Relaxed crystal structures

In3Se2S2 (C2/m), relaxed in r2SCAN+rVV10:
{"group": "C2/m", "cell": {"a": 19.378, "b": 3.907, "c": 9.55, "beta": 102.37}, "sites": [["In", "2b", 0, 0.5, 0], ["In", "2d", 0, 0.5, 0.5], ["In", "4i", 0.1567, 0, 0.4504], ["In", "4i", 0.7966, 0, 0.1635], ["Se", "4i", 0.5814, 0, 0.3058], ["Se", "4i", 0.6637, 0, -0.0041], ["S", "4i", 0.267, 0, 0.3505], ["S", "4i", 0.9193, 0, 0.3595]]}

ScIn2Se2S2 (C2/m), no spin, relaxed in r2SCAN+rVV10:
{"group": "C2/m", "cell": {"a": 19.362, "b": 3.842, "c": 9.524, "beta": 104.31}, "sites": [["In", "2b", 0, 0.5, 0], ["In", "2d", 0, 0.5, 0.5], ["Sc", "4i", 0.1618, 0, 0.4708], ["In", "4i", 0.8012, 0, 0.1587], ["Se", "4i", 0.5862, 0, 0.314], ["Se", "4i", 0.664, 0, 0.0049], ["S", "4i", 0.2677, 0, 0.3537], ["S", "4i", 0.9219, 0, 0.3516]]}

In3Se2S2 (C2/m), relaxed in PBEsol:
{"group": "C2/m", "cell": {"a": 12.762, "b": 3.858, "c": 6.693, "beta": 97.85}, "sites": [["In", "2a", 0, 0, 0], ["In", "4i", 0.2589, 0, 0.75], ["Se", "4i", 0.1212, 0, 0.3832], ["S", "4i", 0.3691, 0, 0.1143]]}

In2KrSe2 (R-3m), no spin, relaxed in r2SCAN+rVV10:
{"group": "R-3m", "cell": {"a": 4.015, "c": 35.237}, "sites": [["In", "6c", 0, 0, 0.4605], ["Kr", "3a", 0, 0, 0], ["Se", "6c", 0, 0, 0.2422]]}

KIn2Se2 (R-3m), no spin, relaxed in r2SCAN+rVV10:
{"group": "R-3m", "cell": {"a": 4.069, "c": 28.92}, "sites": [["K", "3a", 0, 0, 0], ["In", "6c", 0, 0, 0.2042], ["Se", "6c", 0, 0, 0.4113]]}
